Relaxed structures from a DFT study of an adlayer of NH3 on Mo(111)

They can include metastable forms and reference structures, such as a clean host or a free molecule. Learned potentials proposed many of the starting structures, and made any amorphous part.

A slab (H33Mo84N11), relaxed in rev-vdW-DF2 with the first 42 atoms held:
128
Lattice="11.7814 0 0 -5.8907 10.203 0 0 0 27.5" pbc="T T F"
Mo 9.257 0.486 6
Mo 1.683 1.943 6
Mo 5.891 3.401 6
Mo -1.683 4.859 6
Mo 2.525 6.316 6
Mo 6.732 7.774 6
Mo -0.841 9.231 6
Mo 6.732 0.972 6.909
Mo -0.841 2.429 6.909
Mo 3.366 3.887 6.909
Mo 7.574 5.344 6.909
Mo 0 6.802 6.909
Mo 4.208 8.26 6.909
Mo -3.366 9.717 6.909
Mo 0 0 7.818
Mo 4.208 1.458 7.818
Mo 8.415 2.915 7.818
Mo 0.842 4.373 7.818
Mo 5.049 5.83 7.818
Mo -2.525 7.288 7.818
Mo 1.683 8.745 7.818
Mo 9.257 0.486 8.727
Mo 1.683 1.943 8.727
Mo 5.891 3.401 8.727
Mo -1.683 4.859 8.727
Mo 2.525 6.316 8.727
Mo 6.732 7.774 8.727
Mo -0.841 9.231 8.727
Mo 6.732 0.972 9.636
Mo -0.841 2.429 9.636
Mo 3.366 3.887 9.636
Mo 7.574 5.344 9.636
Mo 0 6.802 9.636
Mo 4.208 8.26 9.636
Mo -3.366 9.717 9.636
Mo 0 0 10.545
Mo 4.208 1.458 10.545
Mo 8.415 2.915 10.545
Mo 0.842 4.373 10.545
Mo 5.049 5.83 10.545
Mo -2.525 7.288 10.545
Mo 1.683 8.745 10.545
Mo 9.255 0.485 11.46
Mo 1.688 1.944 11.458
Mo 5.885 3.406 11.473
Mo -1.687 4.859 11.456
Mo 2.528 6.324 11.476
Mo 6.732 7.764 11.475
Mo -0.842 9.227 11.468
Mo 6.732 0.957 12.376
Mo -0.84 2.422 12.362
Mo 3.363 3.89 12.388
Mo 7.575 5.334 12.378
Mo -0.003 6.799 12.379
Mo 4.21 8.258 12.385
Mo -3.362 9.709 12.378
Mo 0.001 0.005 13.245
Mo 0.838 4.374 13.244
Mo 4.207 1.453 13.26
Mo 8.402 2.905 13.259
Mo 5.048 5.828 13.313
Mo -2.525 7.275 13.276
Mo 1.675 8.748 13.282
Mo 9.248 0.491 14.208
Mo 1.66 1.944 14.21
Mo 5.86 3.417 14.228
Mo -1.678 4.83 14.187
Mo 2.548 6.331 14.223
Mo 6.737 7.736 14.225
Mo -0.855 9.198 14.237
Mo 6.715 0.951 15.042
Mo -0.861 2.441 15.04
Mo 3.313 3.877 15.021
Mo 7.606 5.311 15.023
Mo -0.021 6.773 15.028
Mo 4.215 8.303 15.009
Mo -3.392 9.701 15.003
Mo 4.205 1.393 15.768
Mo 8.452 2.928 15.802
Mo 0.825 4.345 15.8
Mo -5.851 10.195 15.78
Mo -2.467 7.178 15.888
Mo 1.655 8.846 15.879
Mo 5.006 5.852 15.954
H 2.525 6.39 17.083
H 6.495 7.858 17.076
H 9.247 0.233 17.171
H -1.855 4.877 17.214
H 5.475 3.375 17.266
H 2.344 2.046 17.423
N 5.622 4.332 17.636
H 6.645 4.471 17.621
N 3.361 6.093 17.628
H -0.23 7.648 17.57
H -1.973 9.32 17.573
N -2.19 5.716 17.735
N 6.112 7.096 17.674
N 2.958 9.611 17.663
N -2.62 8.554 17.827
H -3.559 8.979 17.822
H -0.557 1.529 17.928
N 3.248 1.838 17.889
N 0.54 8.271 17.867
H 3.744 8.976 17.853
H 7.237 1.721 18.028
H 3.146 5.174 18.034
N -0.043 0.646 18.11
N 8.024 2.389 18.116
H 6.911 6.629 18.127
N 0.649 4.249 18.205
H -3.047 5.438 18.233
H 0.148 9.151 18.232
H 3.555 2.669 18.408
H -0.284 3.854 18.389
H -1.494 5.98 18.45
H 3.525 6.754 18.405
H 5.543 7.524 18.422
H 0.855 0.894 18.54
H 3.147 1.06 18.554
H 8.821 1.913 18.555
H 5.264 4.421 18.6
H 1.077 7.813 18.616
H 2.512 9.879 18.554
H 1.323 3.633 18.68
H 0.7 5.161 18.681
H 11.214 0.098 18.804
H 7.737 3.13 18.765
H -2.405 8.204 18.776

A slab (H36Mo84N12), relaxed in rev-vdW-DF2 with the first 42 atoms held:
132
Lattice="11.7814 0 0 -5.8907 10.203 0 0 0 27.5" pbc="T T F"
Mo 9.257 0.486 6
Mo 1.683 1.943 6
Mo 5.891 3.401 6
Mo -1.683 4.859 6
Mo 2.525 6.316 6
Mo 6.732 7.774 6
Mo -0.841 9.231 6
Mo 6.732 0.972 6.909
Mo -0.841 2.429 6.909
Mo 3.366 3.887 6.909
Mo 7.574 5.344 6.909
Mo 0 6.802 6.909
Mo 4.208 8.26 6.909
Mo -3.366 9.717 6.909
Mo 0 0 7.818
Mo 4.208 1.458 7.818
Mo 8.415 2.915 7.818
Mo 0.842 4.373 7.818
Mo 5.049 5.83 7.818
Mo -2.525 7.288 7.818
Mo 1.683 8.745 7.818
Mo 9.257 0.486 8.727
Mo 1.683 1.943 8.727
Mo 5.891 3.401 8.727
Mo -1.683 4.859 8.727
Mo 2.525 6.316 8.727
Mo 6.732 7.774 8.727
Mo -0.841 9.231 8.727
Mo 6.732 0.972 9.636
Mo -0.841 2.429 9.636
Mo 3.366 3.887 9.636
Mo 7.574 5.344 9.636
Mo 0 6.802 9.636
Mo 4.208 8.26 9.636
Mo -3.366 9.717 9.636
Mo 0 0 10.545
Mo 4.208 1.458 10.545
Mo 8.415 2.915 10.545
Mo 0.842 4.373 10.545
Mo 5.049 5.83 10.545
Mo -2.525 7.288 10.545
Mo 1.683 8.745 10.545
Mo 9.255 0.481 11.458
Mo 1.686 1.943 11.457
Mo 5.882 3.404 11.476
Mo -1.689 4.863 11.457
Mo 2.53 6.321 11.476
Mo 6.733 7.763 11.476
Mo -0.84 9.23 11.469
Mo 6.73 0.958 12.378
Mo -0.846 2.423 12.358
Mo 3.358 3.885 12.383
Mo 7.571 5.332 12.384
Mo -0.006 6.801 12.378
Mo 4.21 8.254 12.381
Mo -3.363 9.714 12.377
Mo 8.409 2.908 13.248
Mo 0.829 4.374 13.245
Mo 5.89 10.197 13.248
Mo 4.202 1.451 13.273
Mo 5.044 5.828 13.317
Mo -2.527 7.289 13.28
Mo 1.681 8.742 13.278
Mo 9.265 0.491 14.19
Mo 1.651 1.947 14.182
Mo 5.845 3.403 14.214
Mo -1.689 4.836 14.189
Mo 2.545 6.334 14.222
Mo 6.732 7.728 14.223
Mo -0.843 9.227 14.23
Mo 6.742 0.967 15.014
Mo 3.306 3.868 15.013
Mo 7.598 5.302 15.016
Mo -0.022 6.782 15.02
Mo 4.212 8.297 15.028
Mo -3.377 9.733 15.018
Mo -0.85 2.418 15.052
Mo 11.772 0 15.797
Mo 8.387 2.884 15.791
Mo 0.792 4.364 15.794
Mo 4.068 1.413 15.87
Mo -2.443 7.218 15.875
Mo 1.705 8.828 15.874
Mo 5.045 5.801 15.966
H 5.933 3.442 17.026
H 6.7 7.68 17.044
H 2.572 6.049 17.059
H 9.27 0.297 17.181
H 1.79 2.068 17.183
H -1.883 4.938 17.197
H -0.152 10.187 17.45
H -0.132 7.497 17.534
H -2.701 9.467 17.524
N 5.609 4.22 17.641
N 3.429 6.106 17.648
N 6.098 7.082 17.648
N 2.715 2.062 17.662
N -2.337 5.742 17.677
N 2.792 9.806 17.689
N 5.253 0.816 17.827
H 2.92 3.036 17.924
H 8.494 5.447 17.939
N 0.726 7.953 17.907
N -2.633 8.498 17.899
H 5.988 1.512 18.001
H 3.481 7.041 18.075
N 0.144 0.193 18.212
H 9.587 2.254 18.21
N 8.659 2.71 18.227
H 4.853 3.869 18.249
N 0.547 4.399 18.22
H 5.459 7.7 18.167
H 3.414 9.177 18.217
H 0.017 1.209 18.342
H -0.188 3.685 18.345
H 6.394 4.48 18.257
H 6.676 6.581 18.341
H 1.325 7.209 18.285
H 8.072 0.078 18.37
H 3.383 5.408 18.406
H -3.513 8.291 18.39
H 2.678 1.496 18.526
H -1.827 6.005 18.536
H 0.194 5.273 18.634
H -1.884 8.444 18.606
H -4.836 10.148 18.624
H 4.778 0.605 18.722
H 0.492 8.575 18.698
H 8.035 2.121 18.797
H 8.783 3.584 18.753
H 1.339 4.102 18.808
H 5.319 9.942 18.797

A slab (H36Mo84N12), relaxed in rev-vdW-DF2 with the first 42 atoms held:
132
Lattice="11.7814 0 0 -5.8907 10.203 0 0 0 27.5" pbc="T T F"
Mo 9.257 0.486 6
Mo 1.683 1.943 6
Mo 5.891 3.401 6
Mo -1.683 4.859 6
Mo 2.525 6.316 6
Mo 6.732 7.774 6
Mo -0.841 9.231 6
Mo 6.732 0.972 6.909
Mo -0.841 2.429 6.909
Mo 3.366 3.887 6.909
Mo 7.574 5.344 6.909
Mo 0 6.802 6.909
Mo 4.208 8.26 6.909
Mo -3.366 9.717 6.909
Mo 0 0 7.818
Mo 4.208 1.458 7.818
Mo 8.415 2.915 7.818
Mo 0.842 4.373 7.818
Mo 5.049 5.83 7.818
Mo -2.525 7.288 7.818
Mo 1.683 8.745 7.818
Mo 9.257 0.486 8.727
Mo 1.683 1.943 8.727
Mo 5.891 3.401 8.727
Mo -1.683 4.859 8.727
Mo 2.525 6.316 8.727
Mo 6.732 7.774 8.727
Mo -0.841 9.231 8.727
Mo 6.732 0.972 9.636
Mo -0.841 2.429 9.636
Mo 3.366 3.887 9.636
Mo 7.574 5.344 9.636
Mo 0 6.802 9.636
Mo 4.208 8.26 9.636
Mo -3.366 9.717 9.636
Mo 0 0 10.545
Mo 4.208 1.458 10.545
Mo 8.415 2.915 10.545
Mo 0.842 4.373 10.545
Mo 5.049 5.83 10.545
Mo -2.525 7.288 10.545
Mo 1.683 8.745 10.545
Mo 9.264 0.481 11.466
Mo 1.683 1.939 11.465
Mo 5.887 3.396 11.467
Mo -1.686 4.86 11.456
Mo 2.521 6.323 11.467
Mo 6.732 7.768 11.473
Mo -0.845 9.234 11.47
Mo 6.737 0.96 12.379
Mo -0.84 2.422 12.369
Mo 3.359 3.882 12.376
Mo 7.571 5.327 12.378
Mo -0.011 6.803 12.371
Mo 4.211 8.255 12.381
Mo -3.368 9.716 12.381
Mo 4.203 1.457 13.281
Mo 8.414 2.905 13.251
Mo 0.834 4.375 13.253
Mo 5.038 5.813 13.276
Mo -2.531 7.29 13.277
Mo 1.675 8.749 13.278
Mo -5.885 10.198 13.283
Mo 9.296 0.488 14.21
Mo 1.647 1.946 14.212
Mo 5.868 3.383 14.217
Mo -1.703 4.853 14.18
Mo 2.507 6.342 14.205
Mo 6.739 7.73 14.207
Mo -0.843 9.238 14.226
Mo 6.76 0.958 15.025
Mo -0.847 2.443 15.045
Mo 3.331 3.894 15.024
Mo 7.572 5.309 15.021
Mo -0.037 6.791 15.016
Mo 4.211 8.264 14.993
Mo -3.394 9.733 15.017
Mo 8.426 2.908 15.798
Mo 0.767 4.387 15.803
Mo 4.138 1.481 15.866
Mo 4.95 5.766 15.854
Mo -2.462 7.217 15.869
Mo 1.686 8.844 15.87
Mo 5.961 10.061 15.908
H 8.971 0.39 17.133
H 1.899 2.158 17.165
H 6.255 3.916 17.218
H 2.85 5.929 17.19
H 6.863 7.801 17.155
H -1.882 4.96 17.266
H -1.567 9.215 17.401
H -0.103 7.446 17.514
H 6.257 0.665 17.563
H -0.391 2.022 17.577
N 2.78 1.986 17.686
N 5.714 4.631 17.747
N -2.31 5.795 17.719
N 3.589 6.469 17.701
H 3.256 7.438 17.724
N 6.242 8.448 17.689
N -2.369 8.658 17.736
H -3.162 9.317 17.716
N 2.923 9.736 17.709
N 5.421 1.188 17.897
H 5.426 7.874 17.934
N 0.679 8.018 17.898
H 3.851 9.364 17.942
N -0.222 1.071 17.979
H 8.527 5.54 18.034
H 5.758 2.102 18.224
H 3.062 2.859 18.154
N 0.817 4.536 18.245
N 8.504 2.813 18.253
H 4.975 4.192 18.318
H 2.653 1.257 18.405
H 6.34 5.16 18.37
H 1.316 7.382 18.392
H 10.736 0.821 18.541
H 9.478 3.038 18.499
H 0.575 1.112 18.628
H 0.325 5.381 18.566
H -1.763 6.069 18.553
H 0.321 8.679 18.605
H 6.699 8.722 18.571
H 2.42 9.954 18.584
H 5.003 0.714 18.715
H 8.305 1.891 18.664
H 0.328 3.744 18.684
H 1.753 4.569 18.678
H 3.709 6.104 18.659
H -2.212 8.323 18.703
H 7.914 3.481 18.767

A slab (H36Mo84N12), relaxed in rev-vdW-DF2 with the first 42 atoms held:
132
Lattice="11.7814 0 0 -5.8907 10.203 0 0 0 27.5" pbc="T T F"
Mo 9.257 0.486 6
Mo 1.683 1.943 6
Mo 5.891 3.401 6
Mo -1.683 4.859 6
Mo 2.525 6.316 6
Mo 6.732 7.774 6
Mo -0.841 9.231 6
Mo 6.732 0.972 6.909
Mo -0.841 2.429 6.909
Mo 3.366 3.887 6.909
Mo 7.574 5.344 6.909
Mo 0 6.802 6.909
Mo 4.208 8.26 6.909
Mo -3.366 9.717 6.909
Mo 0 0 7.818
Mo 4.208 1.458 7.818
Mo 8.415 2.915 7.818
Mo 0.842 4.373 7.818
Mo 5.049 5.83 7.818
Mo -2.525 7.288 7.818
Mo 1.683 8.745 7.818
Mo 9.257 0.486 8.727
Mo 1.683 1.943 8.727
Mo 5.891 3.401 8.727
Mo -1.683 4.859 8.727
Mo 2.525 6.316 8.727
Mo 6.732 7.774 8.727
Mo -0.841 9.231 8.727
Mo 6.732 0.972 9.636
Mo -0.841 2.429 9.636
Mo 3.366 3.887 9.636
Mo 7.574 5.344 9.636
Mo 0 6.802 9.636
Mo 4.208 8.26 9.636
Mo -3.366 9.717 9.636
Mo 0 0 10.545
Mo 4.208 1.458 10.545
Mo 8.415 2.915 10.545
Mo 0.842 4.373 10.545
Mo 5.049 5.83 10.545
Mo -2.525 7.288 10.545
Mo 1.683 8.745 10.545
Mo 9.255 0.481 11.457
Mo 1.687 1.944 11.458
Mo 5.882 3.404 11.475
Mo -1.688 4.863 11.457
Mo 2.53 6.322 11.475
Mo 6.733 7.763 11.476
Mo -0.841 9.23 11.47
Mo 6.729 0.958 12.376
Mo -0.845 2.424 12.358
Mo 3.359 3.885 12.383
Mo 7.571 5.332 12.384
Mo -0.007 6.801 12.378
Mo 4.211 8.255 12.381
Mo -3.363 9.714 12.376
Mo 8.408 2.908 13.247
Mo 0.831 4.375 13.245
Mo -5.889 10.201 13.246
Mo 4.203 1.451 13.277
Mo 5.043 5.827 13.316
Mo -2.528 7.287 13.279
Mo 1.679 8.743 13.278
Mo 9.266 0.491 14.189
Mo 1.655 1.946 14.186
Mo 5.846 3.404 14.218
Mo -1.688 4.832 14.188
Mo 2.546 6.335 14.217
Mo 6.732 7.728 14.22
Mo -0.848 9.223 14.23
Mo 6.741 0.958 15.017
Mo 3.307 3.865 15.017
Mo 7.598 5.303 15.019
Mo -0.021 6.782 15.02
Mo 4.214 8.3 15.019
Mo -3.378 9.729 15.018
Mo -0.851 2.421 15.051
Mo 11.777 0.004 15.793
Mo 8.399 2.885 15.791
Mo 0.803 4.37 15.792
Mo 4.075 1.408 15.875
Mo -2.454 7.2 15.876
Mo 1.69 8.851 15.876
Mo 5.03 5.819 15.965
H 5.878 3.457 17.028
H 2.552 6.217 17.031
H 6.631 7.741 17.038
H 9.293 0.276 17.186
H 1.802 2.073 17.189
H -1.908 4.898 17.19
H 6.083 0.403 17.497
H -0.183 7.588 17.503
H -2.651 9.444 17.506
N 5.605 4.256 17.639
N 3.391 6.098 17.639
N 6.088 7.091 17.646
N 2.722 2.029 17.674
N -2.297 5.728 17.684
N 2.881 9.727 17.685
N 5.268 0.919 17.887
N 0.671 8.042 17.887
N -2.656 8.477 17.893
H 2.951 2.985 17.98
H 8.555 5.471 18.045
H 3.574 9.057 18.047
N 0.137 0.222 18.212
N 8.531 2.657 18.209
N 0.534 4.361 18.211
H 6.419 4.51 18.217
H 3.501 6.93 18.239
H 5.463 7.652 18.243
H -0.01 1.239 18.313
H 5.626 1.774 18.329
H 9.469 2.233 18.294
H -0.293 3.75 18.296
H 4.853 3.962 18.282
H 3.232 5.291 18.26
H 6.731 6.581 18.271
H 1.24 7.308 18.326
H -3.566 8.329 18.347
H 2.67 1.428 18.514
H -1.708 5.987 18.491
H 2.363 10.111 18.492
H 1.047 0 18.638
H 4.808 0.369 18.629
H -1.938 8.375 18.628
H 0.424 8.712 18.631
H 7.862 2.017 18.66
H 0.301 5.258 18.66
H 8.552 3.508 18.786
H 1.267 3.93 18.789
H 5.314 9.974 18.801

A slab (H36Mo84N12), relaxed in rev-vdW-DF2 with the first 42 atoms held:
132
Lattice="11.7814 0 0 -5.8907 10.203 0 0 0 27.5" pbc="T T F"
Mo 9.257 0.486 6
Mo 1.683 1.943 6
Mo 5.891 3.401 6
Mo -1.683 4.859 6
Mo 2.525 6.316 6
Mo 6.732 7.774 6
Mo -0.841 9.231 6
Mo 6.732 0.972 6.909
Mo -0.841 2.429 6.909
Mo 3.366 3.887 6.909
Mo 7.574 5.344 6.909
Mo 0 6.802 6.909
Mo 4.208 8.26 6.909
Mo -3.366 9.717 6.909
Mo 0 0 7.818
Mo 4.208 1.458 7.818
Mo 8.415 2.915 7.818
Mo 0.842 4.373 7.818
Mo 5.049 5.83 7.818
Mo -2.525 7.288 7.818
Mo 1.683 8.745 7.818
Mo 9.257 0.486 8.727
Mo 1.683 1.943 8.727
Mo 5.891 3.401 8.727
Mo -1.683 4.859 8.727
Mo 2.525 6.316 8.727
Mo 6.732 7.774 8.727
Mo -0.841 9.231 8.727
Mo 6.732 0.972 9.636
Mo -0.841 2.429 9.636
Mo 3.366 3.887 9.636
Mo 7.574 5.344 9.636
Mo 0 6.802 9.636
Mo 4.208 8.26 9.636
Mo -3.366 9.717 9.636
Mo 0 0 10.545
Mo 4.208 1.458 10.545
Mo 8.415 2.915 10.545
Mo 0.842 4.373 10.545
Mo 5.049 5.83 10.545
Mo -2.525 7.288 10.545
Mo 1.683 8.745 10.545
Mo 9.262 0.483 11.466
Mo 1.683 1.935 11.465
Mo 5.888 3.401 11.47
Mo -1.687 4.861 11.457
Mo 2.52 6.325 11.463
Mo 6.732 7.769 11.474
Mo -0.845 9.235 11.472
Mo 6.732 0.958 12.381
Mo -0.831 2.42 12.372
Mo 3.361 3.882 12.373
Mo 7.57 5.338 12.381
Mo -0.01 6.807 12.37
Mo 4.211 8.254 12.379
Mo -3.369 9.713 12.389
Mo 0.837 4.376 13.244
Mo 4.197 1.461 13.281
Mo 8.416 2.908 13.259
Mo 5.029 5.825 13.281
Mo -2.525 7.292 13.279
Mo 1.68 8.748 13.284
Mo 5.891 10.183 13.286
Mo 9.304 0.473 14.214
Mo 1.646 1.933 14.214
Mo 5.859 3.392 14.219
Mo -1.692 4.867 14.181
Mo 2.499 6.342 14.207
Mo 6.738 7.725 14.223
Mo -0.844 9.238 14.233
Mo 6.747 0.96 15.009
Mo -0.831 2.431 15.032
Mo 3.328 3.896 15.026
Mo 7.572 5.324 15.008
Mo -0.031 6.791 15.022
Mo 4.199 8.252 15.033
Mo -3.393 9.722 15.018
Mo 8.443 2.907 15.693
Mo 0.795 4.391 15.792
Mo 4.156 1.513 15.865
Mo 4.937 5.776 15.875
Mo -2.454 7.219 15.886
Mo 1.709 8.843 15.893
Mo 5.936 10.074 15.915
H 1.851 1.924 17.123
H 2.624 6.272 17.101
H 9.06 0.515 17.168
H 6.863 7.81 17.174
H -2.063 4.928 17.256
H -1.4 9.211 17.333
H 6.769 4.373 17.45
H 6.423 2.014 17.488
H 0.102 7.283 17.573
H -1.037 1.831 17.69
N 2.722 1.848 17.684
N 3.472 6.132 17.69
N 6.351 8.554 17.692
N -2.201 8.678 17.717
H -2.976 9.353 17.747
N 2.664 9.978 17.693
N 5.492 1.677 17.823
N 6.027 5.021 17.79
N -2.325 5.804 17.753
N 0.8 7.961 17.942
N -0.435 1.029 17.979
H 5.455 8.147 17.991
H 2.954 2.77 18.082
N 0.539 4.319 18.189
H 3.34 9.404 18.219
H 5.652 0.769 18.279
H -0.417 3.965 18.337
H 3.334 5.306 18.292
H 3.625 6.956 18.29
H 7.933 0.24 18.368
H 2.637 1.158 18.445
H 0.401 1.418 18.428
H 5.399 4.487 18.412
H -3.108 5.561 18.375
H 6.484 5.727 18.381
H -1.551 6.063 18.382
H 1.493 7.446 18.5
H -4.909 8.826 18.539
H 5.148 2.319 18.558
H 0.341 8.625 18.582
H 10.846 0.503 18.71
H 1.173 3.689 18.698
H 0.605 5.231 18.661
H -2.006 8.338 18.674
H 8.36 3.289 19.152
N 8.232 3.887 19.983
H 7.419 3.512 20.484
H 9.044 3.716 20.586

A slab (H39Mo84N13), relaxed in rev-vdW-DF2 with the first 42 atoms held:
136
Lattice="11.7814 0 0 -5.8907 10.203 0 0 0 27.5" pbc="T T F"
Mo 9.257 0.486 6
Mo 1.683 1.943 6
Mo 5.891 3.401 6
Mo -1.683 4.859 6
Mo 2.525 6.316 6
Mo 6.732 7.774 6
Mo -0.841 9.231 6
Mo 6.732 0.972 6.909
Mo -0.841 2.429 6.909
Mo 3.366 3.887 6.909
Mo 7.574 5.344 6.909
Mo 0 6.802 6.909
Mo 4.208 8.26 6.909
Mo -3.366 9.717 6.909
Mo 0 0 7.818
Mo 4.208 1.458 7.818
Mo 8.415 2.915 7.818
Mo 0.842 4.373 7.818
Mo 5.049 5.83 7.818
Mo -2.525 7.288 7.818
Mo 1.683 8.745 7.818
Mo 9.257 0.486 8.727
Mo 1.683 1.943 8.727
Mo 5.891 3.401 8.727
Mo -1.683 4.859 8.727
Mo 2.525 6.316 8.727
Mo 6.732 7.774 8.727
Mo -0.841 9.231 8.727
Mo 6.732 0.972 9.636
Mo -0.841 2.429 9.636
Mo 3.366 3.887 9.636
Mo 7.574 5.344 9.636
Mo 0 6.802 9.636
Mo 4.208 8.26 9.636
Mo -3.366 9.717 9.636
Mo 0 0 10.545
Mo 4.208 1.458 10.545
Mo 8.415 2.915 10.545
Mo 0.842 4.373 10.545
Mo 5.049 5.83 10.545
Mo -2.525 7.288 10.545
Mo 1.683 8.745 10.545
Mo 9.268 0.482 11.467
Mo 1.684 1.94 11.468
Mo 5.886 3.397 11.468
Mo -1.684 4.859 11.458
Mo 2.52 6.323 11.467
Mo 6.727 7.767 11.467
Mo -0.844 9.239 11.464
Mo 6.734 0.966 12.381
Mo -0.841 2.419 12.381
Mo 3.364 3.88 12.384
Mo 7.565 5.329 12.382
Mo -0.015 6.813 12.374
Mo 4.212 8.256 12.382
Mo -3.37 9.716 12.376
Mo 8.413 2.908 13.245
Mo -2.539 7.295 13.249
Mo 4.201 1.451 13.294
Mo 0.829 4.374 13.265
Mo 5.028 5.823 13.278
Mo 1.684 8.761 13.27
Mo -5.872 10.181 13.29
Mo 9.305 0.482 14.216
Mo 1.66 1.911 14.231
Mo 5.872 3.401 14.234
Mo -1.709 4.859 14.204
Mo 2.494 6.36 14.205
Mo 6.728 7.728 14.216
Mo -0.832 9.236 14.23
Mo 6.766 0.976 15.015
Mo -0.841 2.413 15.023
Mo 3.342 3.896 15.015
Mo 7.556 5.311 15.015
Mo -0.027 6.814 15.005
Mo 4.212 8.258 15.015
Mo -3.36 9.702 15.065
Mo 0.769 4.382 15.7
Mo 8.398 2.937 15.786
Mo -2.506 7.284 15.789
Mo 4.158 1.46 15.885
Mo 4.876 5.789 15.891
Mo 1.661 8.846 15.879
Mo -5.811 10.066 15.926
H 9.235 0.205 17.119
H 2.536 6.568 17.148
H 6.558 7.727 17.132
H 6.431 4.177 17.388
H -0.612 8.803 17.356
H 2.151 1.2 17.546
H 6.484 1.348 17.528
H 2.223 2.857 17.454
N 2.777 2.008 17.687
H -0.07 2.098 17.721
H -3.16 5.723 17.745
N 3.376 6.232 17.657
N 0.278 8.406 17.716
N 6.276 8.547 17.701
N 2.809 9.749 17.72
N 5.495 1.393 17.849
N 5.822 4.885 17.843
H -1.848 3.629 17.915
H 0.105 7.401 17.852
N -0.14 1.09 17.968
N -2.659 6.58 18.02
N 9.009 3.192 18.085
H 3.095 5.343 18.098
H 10.696 0.924 18.332
H 5.466 8.288 18.278
H -4.734 8.796 18.339
H 3.443 9.153 18.265
H 8.115 0.077 18.382
H 5.392 2.256 18.4
H 6.41 5.513 18.405
H 3.624 6.901 18.401
H 5.312 0.61 18.492
H 5.15 4.43 18.481
H -1.796 6.309 18.529
H -2.617 9.497 18.485
H 9.169 2.331 18.623
H 0.265 5.032 18.588
H -3.254 7.134 18.645
H 0.508 8.813 18.639
H 0.505 0.892 18.747
H 3.09 2.061 18.668
H 8.456 3.809 18.693
N -0.113 5.494 19.438
N -2.914 9.325 19.462
H 2.942 0.028 19.942
H 0.693 5.926 19.907
H -2.169 8.786 19.916
H -0.426 4.736 20.057
N 4.224 8.157 20.283
H 4.712 8.987 20.643
H 4.716 7.348 20.683
H 3.294 8.166 20.719
